Relaxed point defects in ZrO2 (Pca21)

Each is one defect in a periodic cell, named by the atoms that it adds and removes. Nearby atoms may have rearranged, and its site needn't be the most stable one. Unless it was free, the lattice is the bulk crystal's, which may come from another functional.

In in place of one Zr atom (InO64Zr31, charge -1), loosely relaxed in r2SCAN:
96
Lattice="10.5737 0 0 5.2868 -10.1458 0 5.2868 0 -10.1966" pbc="T T T"
In 10.736 -8.929 -10.16
O 14.636 -9.958 -8.924
O 19.9 -9.966 -8.92
O 11.996 -5.261 -8.922
O 17.284 -5.266 -8.914
O 9.352 -4.88 -8.92
O 14.644 -4.886 -8.916
O 6.722 -0.215 -8.887
O 11.983 -0.198 -8.927
O 16.573 -7.963 -8.37
O 8.638 -7.256 -8.363
O 13.935 -7.268 -8.38
O 5.989 -2.892 -8.362
O 11.284 -2.887 -8.37
O 8.641 -2.196 -8.369
O 13.927 -2.198 -8.367
O 11.302 -7.943 -8.258
Zr 18.352 -8.973 -7.673
Zr 15.702 -6.259 -7.658
Zr 7.766 -3.89 -7.655
Zr 13.057 -3.892 -7.652
Zr 5.127 -1.171 -7.664
Zr 10.406 -1.186 -7.663
Zr 13.049 -8.963 -7.646
Zr 10.408 -6.257 -7.642
O 9.154 -9.953 -6.367
O 14.439 -9.965 -6.374
O 6.502 -5.263 -6.367
O 11.792 -5.261 -6.364
O 9.143 -4.881 -6.362
O 14.436 -4.886 -6.37
O 6.504 -0.195 -6.353
O 11.798 -0.193 -6.385
O 7.233 -7.96 -5.83
O 12.534 -7.975 -5.779
O 15.158 -7.264 -5.832
O 9.874 -7.25 -5.797
O 7.224 -2.885 -5.821
O 12.513 -2.885 -5.817
O 4.582 -2.19 -5.822
O 9.872 -2.192 -5.826
Zr 10.742 -8.959 -5.099
Zr 16.03 -8.966 -5.118
Zr 8.092 -6.264 -5.095
Zr 13.386 -6.259 -5.098
Zr 5.449 -3.89 -5.101
Zr 10.737 -3.886 -5.094
Zr 8.096 -1.185 -5.099
Zr 13.386 -1.181 -5.107
O 9.36 -9.961 -3.821
O 14.654 -9.957 -3.833
O 6.723 -5.253 -3.819
O 12.005 -5.259 -3.817
O 9.363 -4.887 -3.816
O 14.65 -4.891 -3.818
O 6.721 -0.19 -3.812
O 11.999 -0.184 -3.84
O 5.995 -7.95 -3.301
O 11.275 -7.962 -3.262
O 8.641 -7.265 -3.274
O 13.923 -7.265 -3.281
O 5.993 -2.879 -3.276
O 11.28 -2.881 -3.267
O 3.348 -2.187 -3.271
O 8.642 -2.198 -3.286
Zr 10.412 -6.263 -2.551
Zr 7.77 -3.885 -2.551
Zr 5.127 -1.178 -2.551
Zr 7.751 -8.966 -2.546
Zr 13.065 -8.967 -2.547
Zr 5.123 -6.273 -2.533
Zr 13.055 -3.885 -2.547
Zr 10.418 -1.165 -2.538
O 14.387 -10.014 -1.31
O 9.156 -9.945 -1.273
O 11.795 -5.266 -1.271
O 6.499 -5.241 -1.275
O 3.86 -4.859 -1.273
O 9.143 -4.888 -1.272
O 1.253 -0.225 -1.289
O 6.487 -0.186 -1.269
O 7.245 -7.925 -0.767
O 12.509 -7.968 -0.717
O 9.882 -7.25 -0.718
O 4.552 -7.221 -0.745
O 1.941 -2.899 -0.706
O 7.217 -2.879 -0.729
O 4.576 -2.179 -0.722
O 9.868 -2.207 -0.722
Zr 10.73 -8.962 -0.009
Zr 8.084 -6.262 -0.01
Zr 13.395 -6.267 -0.011
Zr 5.441 -3.885 -0.01
Zr 10.737 -3.894 -0.001
Zr 2.79 -1.169 -0.014
Zr 8.093 -1.179 -0.008

In in place of one Zr atom (InO64Zr31, charge +1), loosely relaxed in r2SCAN:
96
Lattice="10.5737 0 0 5.2868 -10.1458 0 5.2868 0 -10.1966" pbc="T T T"
Zr 13.423 -6.111 -10.172
Zr 16.006 -3.829 -10.183
Zr 13.335 -1.186 -10.189
Zr 18.523 -6.195 -10.11
In 10.668 -9.193 -10.038
O 14.639 -9.953 -8.931
O 11.974 -5.264 -8.915
O 17.25 -5.231 -8.884
O 9.323 -4.887 -8.916
O 14.631 -4.876 -8.906
O 6.728 -0.266 -8.866
O 11.958 -0.181 -8.923
O 19.841 -10.044 -8.841
O 8.7 -7.32 -8.496
O 16.599 -7.905 -8.433
O 13.921 -7.268 -8.413
O 11.269 -2.889 -8.39
O 8.644 -2.191 -8.377
O 13.91 -2.234 -8.363
O 11.289 -7.997 -8.258
O 5.977 -2.902 -8.325
Zr 18.336 -8.981 -7.664
Zr 10.398 -1.192 -7.655
Zr 13.047 -8.955 -7.635
Zr 10.409 -6.28 -7.648
Zr 15.674 -6.264 -7.625
Zr 7.776 -3.859 -7.618
Zr 13.026 -3.885 -7.62
Zr 5.11 -1.216 -7.599
O 14.432 -9.97 -6.375
O 6.492 -5.26 -6.367
O 9.137 -4.902 -6.362
O 14.414 -4.897 -6.358
O 11.79 -0.195 -6.386
O 9.135 -9.959 -6.337
O 11.774 -5.278 -6.344
O 6.496 -0.194 -6.339
O 7.208 -7.944 -5.896
O 12.53 -7.973 -5.769
O 9.848 -7.271 -5.835
O 15.134 -7.267 -5.837
O 7.218 -2.874 -5.809
O 12.489 -2.889 -5.815
O 4.558 -2.195 -5.802
O 9.854 -2.204 -5.823
Zr 10.732 -8.96 -5.103
Zr 16.017 -8.971 -5.133
Zr 8.09 -6.281 -5.115
Zr 13.367 -6.262 -5.07
Zr 5.446 -3.883 -5.12
Zr 10.726 -3.889 -5.081
Zr 8.09 -1.169 -5.092
Zr 13.367 -1.199 -5.103
O 9.34 -9.962 -3.813
O 14.649 -9.944 -3.826
O 12.006 -5.26 -3.785
O 6.714 -5.24 -3.845
O 9.346 -4.888 -3.811
O 14.642 -4.85 -3.816
O 6.702 -0.186 -3.808
O 11.982 -0.196 -3.848
O 6.062 -7.933 -3.395
O 11.291 -7.937 -3.27
O 8.647 -7.279 -3.299
O 5.998 -2.868 -3.292
O 3.33 -2.19 -3.252
O 8.652 -2.164 -3.262
O 14.003 -7.268 -3.231
O 11.29 -2.888 -3.236
Zr 5.223 -6.219 -2.665
Zr 7.76 -9.013 -2.63
Zr 13.06 -8.959 -2.565
Zr 10.392 -6.256 -2.556
Zr 7.766 -3.852 -2.563
Zr 5.121 -1.187 -2.557
Zr 13.06 -3.901 -2.517
Zr 10.41 -1.163 -2.541
O 14.384 -9.967 -1.271
O 9.124 -9.922 -1.264
O 6.531 -5.168 -1.314
O 3.877 -5.129 -1.252
O 9.163 -4.818 -1.261
O 1.272 -0.179 -1.289
O 6.465 -0.163 -1.265
O 11.737 -5.254 -1.236
O 6.996 -7.72 -0.858
O 5.509 -7.386 -0.817
O 9.741 -7.287 -0.753
O 4.551 -2.234 -0.762
O 12.568 -7.922 -0.739
O 1.965 -2.93 -0.677
O 7.212 -2.862 -0.726
O 9.89 -2.132 -0.688
Zr 10.72 -8.957 -0.009
Zr 5.433 -3.901 -0.002
Zr 2.812 -1.177 -0.011

La in place of one Zr atom (LaO128Zr63, charge -1), relaxed in r2SCAN:
192
Lattice="0 10.1458 10.1966 0 10.1458 -10.1966 -10.5737 10.1458 0" pbc="T T T"
O -3.869 15.039 -8.906
O -6.5 15.401 -8.921
O -1.343 10.192 -8.808
O -9.092 20.042 -8.821
O -1.857 12.955 -8.461
O -7.193 18.074 -8.368
Zr -2.81 11.307 -7.654
Zr -5.442 14.036 -7.656
Zr -8.083 16.397 -7.656
Zr -0.159 8.931 -7.612
O -4.068 15.031 -6.365
O -6.705 15.403 -6.371
O -1.422 10.345 -6.324
O -9.354 20.088 -6.318
O -0.715 7.952 -5.8
O -3.344 12.339 -5.828
O -5.985 13.024 -5.838
O -0.708 13.056 -5.772
O -8.634 17.407 -5.821
O -3.353 17.41 -5.823
O -5.997 18.097 -5.812
O -8.576 22.432 -5.682
Zr -2.483 8.967 -5.089
Zr -5.12 11.332 -5.104
Zr -7.754 14.031 -5.108
Zr -2.486 14.031 -5.087
Zr -10.401 16.398 -5.116
Zr -5.125 16.405 -5.1
Zr -7.774 19.105 -5.084
Zr -10.406 21.483 -5.091
O -1.236 5.284 -3.851
O -3.858 9.968 -3.819
O -6.497 10.327 -3.826
O -1.21 10.342 -3.8
O -9.135 15.048 -3.841
O -3.861 15.035 -3.819
O -6.501 15.413 -3.821
O -1.215 15.403 -3.818
O -9.15 20.099 -3.792
O -3.863 20.096 -3.818
O -6.506 20.487 -3.811
O -9.145 25.183 -3.805
O -1.941 7.984 -3.254
O -4.566 12.341 -3.281
O -7.188 13.021 -3.312
O -9.872 17.412 -3.278
O -4.581 17.411 -3.27
O -7.229 18.111 -3.26
O -1.924 18.075 -3.304
O -1.944 13.041 -3.25
O -9.878 22.476 -3.233
O -7.223 23.199 -3.234
Zr -0.174 3.933 -2.6
Zr -2.825 6.287 -2.575
Zr -8.081 11.325 -2.567
Zr -5.44 14.035 -2.557
Zr -8.096 16.406 -2.555
Zr -2.802 16.397 -2.561
Zr -5.447 8.976 -2.548
Zr -0.154 8.969 -2.541
Zr -2.797 11.33 -2.546
Zr -0.159 14.04 -2.544
Zr -5.455 19.109 -2.545
Zr -8.094 21.483 -2.55
O -1.441 5.413 -1.294
O -4.061 9.966 -1.272
O -1.421 10.347 -1.263
O -6.674 10.366 -1.267
O -4.057 15.029 -1.276
O -9.355 15.076 -1.296
O -6.7 15.423 -1.279
O -1.424 15.409 -1.272
O -9.356 20.116 -1.263
O -4.121 20.116 -1.263
O -1.548 20.349 -1.335
O -6.729 20.483 -1.265
O -9.355 25.172 -1.265
O -0.778 3.13 -0.838
O -8.52 12.424 -0.828
O -3.374 7.29 -0.728
O -6.003 7.963 -0.734
O -0.691 7.998 -0.69
O -3.333 12.327 -0.714
O -0.701 13.036 -0.713
O -5.931 13.071 -0.708
O -8.644 17.423 -0.726
O -3.362 17.391 -0.739
O -5.998 18.102 -0.713
O -0.697 18.09 -0.709
O -8.631 22.48 -0.708
O -3.333 22.483 -0.728
O -5.982 23.186 -0.717
O -8.617 27.516 -0.677
Zr -2.493 3.949 -0.04
Zr -5.133 6.274 0.001
Zr -7.772 8.979 -0.004
Zr -2.479 8.971 -0.004
Zr -5.122 11.339 0.001
La -10.503 11.415 0.039
Zr -2.477 14.033 -0.006
Zr -7.746 14.059 -0.013
Zr -10.421 16.409 -0.014
Zr -5.125 16.396 -0.008
Zr -7.774 19.113 -0.004
Zr -2.52 19.066 0.021
Zr -10.412 21.478 0
Zr -5.13 21.481 -0.001
Zr -7.764 24.182 -0.004
Zr -10.41 26.544 0.01
O -1.244 5.273 1.273
O -3.856 9.958 1.28
O -6.488 10.325 1.286
O -1.215 10.339 1.283
O -9.164 15.018 1.273
O -3.87 15.018 1.273
O -6.505 15.422 1.286
O -1.213 15.375 1.272
O -9.152 20.099 1.277
O -3.906 20.088 1.28
O -6.516 20.485 1.281
O -9.138 25.161 1.282
O -4.573 7.266 1.824
O -1.94 7.964 1.832
O -4.573 12.33 1.842
O -7.202 13.017 1.809
O -1.936 13.022 1.83
O -9.87 17.398 1.836
O -4.58 17.406 1.819
O -1.92 18.006 1.819
O -7.233 18.102 1.833
O -9.863 22.475 1.829
O -4.558 22.486 1.825
O -7.213 23.17 1.824
O -9.868 27.522 1.855
O -9.793 12.367 2.126
Zr -2.81 6.265 2.547
Zr -5.447 8.958 2.549
Zr -0.161 8.961 2.539
Zr -2.804 11.325 2.547
Zr -5.458 14.027 2.543
Zr -0.157 14.028 2.543
Zr -8.1 16.396 2.547
Zr -5.46 19.101 2.541
Zr -8.092 21.473 2.543
Zr -0.179 3.917 2.582
Zr -8.069 11.324 2.599
Zr -2.812 16.373 2.55
O -1.434 5.263 3.834
O -4.065 9.952 3.831
O -6.695 10.314 3.848
O -1.422 10.328 3.826
O -9.35 15.03 3.846
O -4.079 15.02 3.83
O -6.716 15.403 3.83
O -1.421 15.399 3.816
O -9.357 20.105 3.814
O -4.07 20.098 3.829
O -6.712 20.479 3.829
O -9.352 25.17 3.823
O -0.704 7.951 4.369
O -3.352 12.325 4.379
O -5.993 13.023 4.375
O -0.708 13.032 4.371
O -8.64 17.408 4.378
O -3.35 17.403 4.385
O -5.999 18.098 4.37
O -8.635 22.483 4.369
Zr -2.474 8.959 5.095
Zr -5.123 11.323 5.094
Zr -7.764 14.038 5.119
Zr -2.488 14.031 5.085
Zr -10.409 16.408 5.11
Zr -5.13 16.402 5.087
Zr -7.772 19.109 5.091
Zr -10.413 21.475 5.091
O -9.155 20.118 6.338
O -1.214 10.335 6.368
O -3.871 15.033 6.374
O -6.503 15.414 6.381
O -4.595 12.336 6.921
O -1.946 13.028 6.886
O -9.863 17.405 6.935
O -4.596 17.425 6.911
O -7.231 18.11 6.928
O -9.87 22.49 6.925
Zr -2.824 11.33 7.633
Zr -5.447 14.041 7.645
Zr -0.161 8.962 7.653
Zr -8.089 16.414 7.663
O -4.07 15.052 8.924
O -6.705 15.41 8.928
O -9.246 19.998 8.86

La in place of one Zr atom (LaO128Zr63, charge +1), relaxed in r2SCAN:
192
Lattice="0 10.1458 10.1966 0 10.1458 -10.1966 -10.5737 10.1458 0" pbc="T T T"
O -3.883 15.063 -8.876
O -6.494 15.401 -8.91
O -9.097 20.031 -8.816
O -1.406 10.127 -8.725
O -1.787 12.902 -8.56
O -7.187 18.07 -8.395
Zr -8.077 16.399 -7.661
Zr -0.163 8.881 -7.559
Zr -2.824 11.298 -7.624
Zr -5.456 14.04 -7.638
O -4.076 15.044 -6.358
O -6.711 15.402 -6.364
O -1.438 10.342 -6.285
O -9.362 20.098 -6.319
O -0.733 7.949 -5.784
O -3.368 12.352 -5.845
O -5.994 13.021 -5.84
O -0.733 13.045 -5.807
O -8.64 17.428 -5.841
O -3.355 17.417 -5.81
O -6.004 18.101 -5.819
O -8.585 22.444 -5.688
Zr -2.501 8.961 -5.06
Zr -5.127 11.335 -5.1
Zr -7.755 14.014 -5.125
Zr -2.496 14.035 -5.088
Zr -10.387 16.408 -5.137
Zr -5.135 16.415 -5.094
Zr -7.776 19.129 -5.089
Zr -10.419 21.483 -5.086
O -9.127 15.062 -3.873
O -1.213 5.327 -3.83
O -3.878 9.973 -3.811
O -6.524 10.334 -3.83
O -1.22 10.334 -3.779
O -3.879 15.029 -3.817
O -6.513 15.41 -3.816
O -1.227 15.394 -3.82
O -9.154 20.112 -3.797
O -3.861 20.096 -3.822
O -6.499 20.517 -3.816
O -9.148 25.187 -3.808
O -4.584 12.343 -3.282
O -7.215 13.014 -3.306
O -1.956 13.031 -3.263
O -9.845 17.435 -3.314
O -4.588 17.413 -3.263
O -1.923 18.067 -3.306
O -7.213 18.166 -3.263
O -1.951 7.96 -3.24
O -9.883 22.488 -3.242
O -7.213 23.207 -3.228
Zr -0.046 3.976 -2.709
Zr -8.1 11.27 -2.653
Zr -5.453 8.965 -2.557
Zr -5.463 14.033 -2.562
Zr -2.812 16.385 -2.576
Zr -8.069 16.465 -2.575
Zr -8.1 21.493 -2.555
Zr -2.788 6.248 -2.516
Zr -0.158 8.964 -2.549
Zr -2.81 11.334 -2.533
Zr -0.167 14.039 -2.541
Zr -5.443 19.136 -2.548
O -9.29 15.243 -1.364
O -1.397 5.03 -1.262
O -4.088 9.956 -1.263
O -1.442 10.322 -1.25
O -6.728 10.406 -1.268
O -4.074 15.005 -1.266
O -1.434 15.417 -1.268
O -6.661 15.483 -1.272
O -9.375 20.124 -1.266
O -4.111 20.151 -1.263
O -1.569 20.322 -1.33
O -6.726 20.506 -1.271
O -9.365 25.177 -1.265
O -8.901 12.682 -0.884
O -0.738 7.901 -0.753
O -10.294 13.222 -0.819
O -3.357 17.384 -0.757
O -3.333 7.233 -0.692
O -5.992 7.99 -0.737
O -3.4 12.347 -0.722
O -6.127 13.021 -0.747
O -0.734 13.022 -0.729
O -8.632 17.482 -0.719
O -5.976 18.137 -0.702
O -0.689 18.115 -0.682
O -8.633 22.489 -0.708
O -3.166 22.5 -0.741
O -5.94 23.192 -0.709
O -8.629 27.537 -0.69
Zr -5.159 6.3 0.013
Zr -7.777 8.979 -0.007
Zr -2.495 8.967 0.002
Zr -5.146 11.339 0.002
Zr -2.487 14.036 -0.002
Zr -7.693 14.217 0.029
Zr -10.4 16.412 -0.004
Zr -5.103 16.427 -0.015
Zr -2.547 19.036 0.038
Zr -7.766 19.143 -0.007
Zr -10.42 21.482 -0.003
Zr -5.118 21.482 0.004
Zr -7.762 24.182 -0.003
Zr -10.419 26.541 0.013
Zr -2.608 3.969 0.086
La -0.024 1.086 0.151
O -1.255 5.267 1.278
O -3.868 9.968 1.273
O -6.502 10.334 1.285
O -1.22 10.328 1.274
O -9.155 15.048 1.277
O -3.879 15.021 1.287
O -1.211 15.357 1.274
O -6.508 15.456 1.29
O -9.153 20.109 1.271
O -3.916 20.101 1.289
O -6.498 20.511 1.278
O -9.132 25.163 1.274
O -4.568 7.282 1.83
O -1.936 7.973 1.828
O -4.586 12.337 1.835
O -7.211 13.04 1.773
O -1.938 13.014 1.826
O -9.87 17.407 1.823
O -4.568 17.422 1.807
O -1.915 17.96 1.809
O -9.864 22.474 1.826
O -4.496 22.545 1.778
O -7.2 23.17 1.825
O -7.235 18.13 1.855
O -9.87 27.509 1.867
O -9.789 12.361 2.118
Zr -0.158 8.969 2.536
Zr -2.807 11.328 2.542
Zr -0.154 14.025 2.544
Zr -5.458 19.106 2.541
Zr -8.09 21.473 2.534
Zr -0.166 3.913 2.583
Zr -2.801 6.302 2.578
Zr -5.455 8.968 2.551
Zr -8.07 11.347 2.607
Zr -5.455 14.029 2.561
Zr -8.098 16.43 2.577
Zr -2.815 16.357 2.567
O -1.436 5.258 3.835
O -4.061 9.959 3.827
O -6.696 10.323 3.845
O -1.418 10.335 3.819
O -9.355 15.036 3.844
O -6.713 15.406 3.833
O -1.421 15.391 3.833
O -9.347 20.095 3.804
O -4.074 20.108 3.835
O -6.706 20.48 3.825
O -9.343 25.169 3.813
O -4.076 15.007 3.862
O -8.633 22.474 4.345
O -0.709 7.948 4.357
O -3.333 12.332 4.393
O -5.998 13.018 4.363
O -0.698 13.042 4.387
O -8.649 17.405 4.384
O -3.356 17.407 4.384
O -5.993 18.094 4.38
Zr -2.468 8.967 5.096
Zr -5.116 11.328 5.094
Zr -7.765 14.043 5.125
Zr -2.473 14.026 5.12
Zr -10.424 16.404 5.114
Zr -5.114 16.403 5.111
Zr -7.761 19.099 5.07
Zr -10.414 21.466 5.062
O -9.157 20.097 6.321
O -1.206 10.333 6.369
O -3.836 15.036 6.414
O -6.493 15.416 6.388
O -9.821 22.49 6.843
O -4.551 12.356 6.92
O -1.843 13.029 6.949
O -9.871 17.402 6.937
O -4.559 17.413 6.947
O -7.223 18.109 6.923
Zr -2.799 11.331 7.61
Zr -0.174 8.945 7.657
Zr -5.442 14.046 7.654
Zr -8.097 16.411 7.663
O -9.255 20.059 8.849
O -6.717 15.419 8.938
O -4.099 15.058 8.964

C in place of one O atom (CO63Zr32, charge +2), loosely relaxed in r2SCAN:
96
Lattice="10.5737 0 0 5.2868 -10.1458 0 5.2868 0 -10.1966" pbc="T T T"
Zr 8.072 -1.178 -10.179
O 9.248 -4.741 -8.981
O 11.947 -10.127 -8.941
O 14.666 -9.96 -8.919
O 19.937 -9.907 -8.949
O 11.937 -5.297 -8.949
O 17.249 -5.253 -8.918
O 14.605 -4.895 -8.933
O 12.016 -0.172 -8.919
O 16.608 -7.918 -8.404
O 8.781 -7.254 -8.418
O 13.852 -7.296 -8.395
O 11.267 -2.901 -8.402
O 5.99 -2.825 -8.399
O 13.928 -2.164 -8.382
O 8.585 -2.099 -8.315
Zr 18.36 -8.932 -7.665
Zr 15.676 -6.252 -7.663
Zr 10.341 -5.998 -7.68
Zr 13.053 -3.869 -7.681
Zr 7.708 -3.839 -7.667
Zr 10.449 -1.185 -7.661
Zr 5.113 -1.135 -7.656
Zr 13.133 -9.034 -7.627
C 11.203 -7.894 -6.804
O 9.145 -9.983 -6.383
O 14.474 -9.94 -6.367
O 6.47 -5.262 -6.382
O 11.806 -5.194 -6.372
O 9.133 -4.899 -6.38
O 14.444 -4.841 -6.385
O 6.64 -0.369 -6.356
O 11.8 -0.149 -6.381
O 10.132 -7.337 -6.02
O 12.412 -7.854 -5.906
O 15.113 -7.275 -5.856
O 12.517 -2.86 -5.859
O 7.282 -7.919 -5.848
O 7.261 -2.964 -5.767
O 4.607 -2.157 -5.821
O 9.897 -2.192 -5.838
Zr 10.773 -9.185 -5.078
Zr 16.038 -8.95 -5.099
Zr 8.027 -6.207 -5.07
Zr 13.422 -6.15 -5.098
Zr 5.447 -3.851 -5.106
Zr 10.757 -3.868 -5.08
Zr 8.142 -1.237 -5.111
Zr 13.366 -1.191 -5.107
O 9.335 -10.004 -3.804
O 14.652 -9.971 -3.844
O 6.712 -5.273 -3.834
O 12.015 -5.257 -3.815
O 9.371 -4.919 -3.844
O 14.651 -4.893 -3.834
O 6.727 -0.244 -3.81
O 12.005 -0.177 -3.831
O 8.662 -7.293 -3.352
O 6.013 -7.957 -3.273
O 11.292 -7.982 -3.328
O 13.938 -7.284 -3.337
O 11.301 -2.885 -3.293
O 3.354 -2.22 -3.287
O 8.663 -2.224 -3.28
O 5.986 -2.913 -3.237
Zr 7.787 -8.969 -2.561
Zr 13.032 -8.948 -2.579
Zr 5.116 -6.273 -2.557
Zr 10.427 -6.288 -2.57
Zr 7.777 -3.897 -2.555
Zr 10.409 -1.206 -2.591
Zr 13.057 -3.882 -2.531
Zr 5.108 -1.219 -2.527
O 9.124 -9.968 -1.257
O 14.43 -9.968 -1.311
O 6.509 -5.272 -1.297
O 11.775 -5.26 -1.274
O 3.858 -4.917 -1.296
O 9.151 -4.894 -1.291
O 1.209 -0.22 -1.304
O 6.494 -0.19 -1.269
O 12.497 -7.94 -0.764
O 9.828 -7.293 -0.769
O 7.156 -7.967 -0.688
O 4.564 -7.271 -0.737
O 1.927 -2.882 -0.714
O 7.212 -2.885 -0.731
O 4.537 -2.189 -0.711
O 9.855 -2.181 -0.738
Zr 5.37 -9.038 -0.164
Zr 5.443 -3.886 -0.061
Zr 10.74 -8.965 -0.017
Zr 8.085 -6.27 -0.036
Zr 13.352 -6.242 -0.013
Zr 10.714 -3.888 -0.021
Zr 8.077 -1.193 -0.013

C in place of one O atom (CO63Zr32, charge +3, atomic moments summing to 0.7 μB), loosely relaxed in r2SCAN:
96
Lattice="10.5737 0 0 5.2868 -10.1458 0 5.2868 0 -10.1966" pbc="T T T"
Zr 8.057 -1.189 -10.175
O 11.921 -5.306 -8.957
O 9.237 -4.724 -8.985
O 11.957 -10.117 -8.935
O 14.686 -9.969 -8.918
O 19.943 -9.91 -8.927
O 17.247 -5.251 -8.912
O 14.598 -4.899 -8.932
O 12.019 -0.175 -8.913
O 16.615 -7.911 -8.412
O 8.806 -7.254 -8.409
O 13.857 -7.297 -8.4
O 11.265 -2.916 -8.401
O 5.989 -2.817 -8.406
O 13.924 -2.164 -8.366
O 8.576 -2.085 -8.297
Zr 13.209 -9.057 -7.668
Zr 18.355 -8.934 -7.662
Zr 15.682 -6.248 -7.658
Zr 10.313 -5.964 -7.722
Zr 13.049 -3.877 -7.681
Zr 7.696 -3.829 -7.666
Zr 10.463 -1.203 -7.655
Zr 5.111 -1.144 -7.647
C 11.327 -7.748 -6.77
O 14.485 -9.952 -6.361
O 6.462 -5.242 -6.375
O 11.798 -5.204 -6.378
O 9.129 -4.92 -6.386
O 14.444 -4.831 -6.377
O 6.594 -0.259 -6.354
O 11.808 -0.15 -6.375
O 9.159 -9.946 -6.348
O 10.224 -7.372 -6.008
O 7.283 -7.909 -5.859
O 12.432 -7.882 -5.927
O 15.107 -7.277 -5.858
O 12.511 -2.865 -5.86
O 7.236 -2.928 -5.783
O 9.888 -2.201 -5.837
O 4.605 -2.136 -5.812
Zr 16.045 -8.946 -5.09
Zr 8.005 -6.201 -5.062
Zr 13.441 -6.136 -5.079
Zr 10.752 -3.875 -5.078
Zr 5.438 -3.842 -5.098
Zr 8.138 -1.225 -5.116
Zr 13.352 -1.203 -5.1
Zr 10.721 -9.223 -4.973
O 9.341 -10.039 -3.761
O 14.652 -9.967 -3.838
O 6.707 -5.264 -3.829
O 12.008 -5.265 -3.815
O 9.359 -4.923 -3.844
O 14.646 -4.895 -3.831
O 6.719 -0.252 -3.802
O 12.013 -0.169 -3.822
O 8.681 -7.326 -3.389
O 11.296 -7.997 -3.328
O 6.021 -7.946 -3.275
O 13.939 -7.286 -3.336
O 11.295 -2.888 -3.296
O 3.352 -2.234 -3.287
O 8.655 -2.218 -3.296
O 5.983 -2.922 -3.23
Zr 13.05 -8.953 -2.569
Zr 10.422 -6.287 -2.575
Zr 7.783 -3.889 -2.552
Zr 10.406 -1.21 -2.586
Zr 7.777 -8.965 -2.53
Zr 5.114 -6.274 -2.545
Zr 13.048 -3.886 -2.526
Zr 5.107 -1.257 -2.481
O 14.428 -9.973 -1.297
O 6.518 -5.276 -1.299
O 11.77 -5.269 -1.271
O 3.856 -4.92 -1.293
O 9.154 -4.902 -1.295
O 1.199 -0.223 -1.294
O 6.497 -0.192 -1.266
O 9.115 -9.979 -1.24
O 12.497 -7.942 -0.765
O 9.815 -7.307 -0.791
O 7.149 -7.966 -0.687
O 4.56 -7.272 -0.73
O 1.918 -2.887 -0.715
O 7.204 -2.881 -0.733
O 4.526 -2.2 -0.692
O 9.844 -2.193 -0.744
Zr 5.366 -9.041 -0.155
Zr 5.45 -3.893 -0.07
Zr 10.746 -8.966 -0.022
Zr 8.088 -6.27 -0.04
Zr 13.34 -6.243 -0.017
Zr 10.709 -3.893 -0.022
Zr 8.079 -1.197 -0.002

C in place of one O atom (CO63Zr32), loosely relaxed in r2SCAN:
96
Lattice="10.5737 0 0 5.2868 -10.1458 0 5.2868 0 -10.1966" pbc="T T T"
Zr 16.04 -8.96 -10.195
Zr 18.7 -6.26 -10.158
Zr 13.374 -1.185 -10.181
Zr 10.744 -8.912 -10.143
O 12.026 -5.27 -8.983
O 14.686 -4.902 -8.959
O 14.66 -9.947 -8.932
O 19.958 -9.933 -8.903
O 17.317 -5.241 -8.902
O 9.401 -4.838 -8.864
O 6.734 -0.155 -8.896
O 12.029 -0.138 -8.92
O 11.369 -2.799 -8.48
O 16.602 -7.956 -8.358
O 13.955 -7.247 -8.385
O 6.005 -2.864 -8.384
O 8.659 -2.182 -8.391
O 13.949 -2.12 -8.365
O 11.309 -7.89 -8.338
O 8.687 -7.231 -8.343
Zr 13.138 -3.936 -7.8
Zr 18.388 -8.929 -7.664
Zr 5.142 -1.169 -7.651
Zr 10.437 -1.181 -7.697
Zr 13.059 -8.91 -7.646
Zr 15.731 -6.257 -7.649
Zr 7.777 -3.875 -7.649
Zr 10.513 -6.097 -7.501
O 9.189 -9.923 -6.352
O 14.46 -9.928 -6.375
O 6.521 -5.278 -6.36
O 14.54 -4.883 -6.422
O 6.518 -0.163 -6.353
O 9.054 -4.894 -6.305
C 11.874 -4.813 -6.286
O 11.854 -0.306 -6.35
O 4.485 -2.218 -5.851
O 9.863 -2.169 -5.9
O 7.228 -8.014 -5.819
O 12.496 -7.891 -5.827
O 15.162 -7.273 -5.819
O 9.884 -7.22 -5.766
O 12.446 -3.515 -5.765
O 7.182 -2.844 -5.848
Zr 16.021 -8.985 -5.116
Zr 10.763 -8.926 -5.093
Zr 8.053 -6.306 -5.077
Zr 13.396 -6.178 -5.114
Zr 5.455 -3.901 -5.125
Zr 8.094 -1.151 -5.124
Zr 13.446 -1.13 -5.068
Zr 10.489 -3.828 -4.947
O 9.336 -9.995 -3.854
O 14.64 -9.97 -3.816
O 6.675 -5.267 -3.829
O 14.63 -4.873 -3.823
O 6.727 -0.196 -3.813
O 11.995 -0.199 -3.803
O 11.951 -5.307 -3.733
O 9.272 -4.97 -3.749
O 8.71 -2.284 -3.395
O 5.984 -7.958 -3.293
O 8.633 -7.312 -3.254
O 13.907 -7.254 -3.251
O 6.002 -2.875 -3.291
O 3.354 -2.207 -3.31
O 11.258 -8.009 -3.232
O 11.295 -2.855 -3.218
Zr 5.104 -6.267 -2.56
Zr 7.744 -3.905 -2.551
Zr 13.034 -3.913 -2.559
Zr 7.744 -8.969 -2.533
Zr 13.063 -8.951 -2.536
Zr 10.429 -6.285 -2.525
Zr 5.132 -1.197 -2.543
Zr 10.407 -1.16 -2.517
O 9.141 -9.964 -1.287
O 14.417 -9.966 -1.257
O 6.499 -5.26 -1.296
O 3.859 -4.883 -1.253
O 9.153 -4.882 -1.267
O 6.496 -0.186 -1.263
O 11.797 -5.263 -1.233
O 1.195 -0.17 -1.238
O 7.232 -2.872 -0.762
O 7.228 -7.956 -0.726
O 12.529 -7.945 -0.701
O 4.59 -7.26 -0.731
O 9.883 -7.27 -0.71
O 1.946 -2.868 -0.729
O 4.576 -2.189 -0.747
O 9.853 -2.192 -0.734
Zr 8.111 -6.267 -0.033
Zr 5.451 -3.885 -0.017
Zr 10.763 -3.877 -0.022
Zr 2.804 -1.173 0
